Relaxed surfaces of Sc3SbTe2 (R-3m)

Miller indices refer to the conventional cell with roughly a = 4.1 Å, c = 30.7 Å. A slab's termination, or an adsorbate's site, needn't be the most stable one. Unless it was free, the lattice is the bulk crystal's, which may come from another functional.

A (01-12) slab with Te2 beyond the crystal's formula (Sb6Sc18Te14), relaxed in r2SCAN+rVV10:
38
Lattice="4.1457 0 0 0 20.9507 0 0 0 28.4998" pbc="T T F"
Te 0 2.044 7.545
Sc 2.073 0.101 8.502
Sb 0 19.133 8.937
Sc 2.073 3.324 9.215
Sc 2.073 17.459 10.096
Te 0 4.865 10.467
Te 0 15.479 10.555
Te 2.073 11.793 10.876
Te 2.073 1.236 11.128
Sc 0 20.191 11.752
Sc 0 9.939 11.891
Sb 2.073 8.029 12.299
Sc 0 13.217 12.335
Sc 0 2.753 12.551
Sb 2.073 18.475 12.711
Sc 0 6.23 13.099
Sc 0 16.595 13.324
Te 2.073 4.224 14.013
Te 2.073 14.554 14.003
Te 0 0.509 14.487
Te 0 11.129 14.496
Sc 2.073 9.089 15.175
Sc 2.073 19.454 15.401
Sb 0 7.208 15.788
Sc 2.073 1.98 15.949
Sc 2.073 12.466 16.164
Sb 0 17.655 16.201
Sc 2.073 15.745 16.609
Sc 2.073 5.492 16.748
Te 0 3.497 17.371
Te 0 13.891 17.624
Te 2.073 10.205 17.945
Te 2.073 20.818 18.033
Sc 0 8.225 18.404
Sc 0 1.409 19.285
Sb 2.073 6.551 19.562
Sc 0 4.632 19.998
Te 2.073 2.689 20.955

A (01-12) slab with Sc2Te4 beyond the crystal's formula (Sb6Sc20Te16), relaxed in r2SCAN+rVV10:
42
Lattice="4.1457 0 0 0 20.9507 0 0 0 28.4998" pbc="T T F"
Te 0 2.904 7.218
Te 0 12.568 7.547
Sc 2.073 10.628 8.481
Sc 2.073 3.398 8.916
Sb 0 8.701 8.898
Sc 2.073 13.835 9.217
Sc 2.073 7.086 10.036
Te 0 5.01 10.545
Te 0 15.36 10.49
Te 2.073 1.276 10.869
Te 2.073 11.731 11.121
Sc 0 9.729 11.736
Sc 0 20.378 11.929
Sb 2.073 18.486 12.291
Sc 0 2.727 12.448
Sc 0 13.24 12.556
Sb 2.073 7.997 12.679
Sc 0 16.702 13.136
Sc 0 6.13 13.361
Te 2.073 4.105 13.995
Te 2.073 14.7 14.027
Te 0 0.628 14.504
Te 0 10.983 14.473
Sc 2.073 19.553 15.138
Sc 2.073 8.982 15.363
Sb 0 17.687 15.821
Sc 2.073 12.444 15.943
Sc 2.073 2.006 16.052
Sb 0 7.198 16.209
Sc 2.073 5.305 16.57
Sc 2.073 15.955 16.764
Te 0 13.953 17.379
Te 0 3.457 17.631
Te 2.073 10.323 18.009
Te 2.073 20.674 17.954
Sc 0 18.597 18.464
Sc 0 11.849 19.282
Sc 0 1.335 19.584
Sb 2.073 16.983 19.602
Sc 0 15.056 20.019
Te 2.073 13.116 20.953
Te 2.073 1.829 21.282
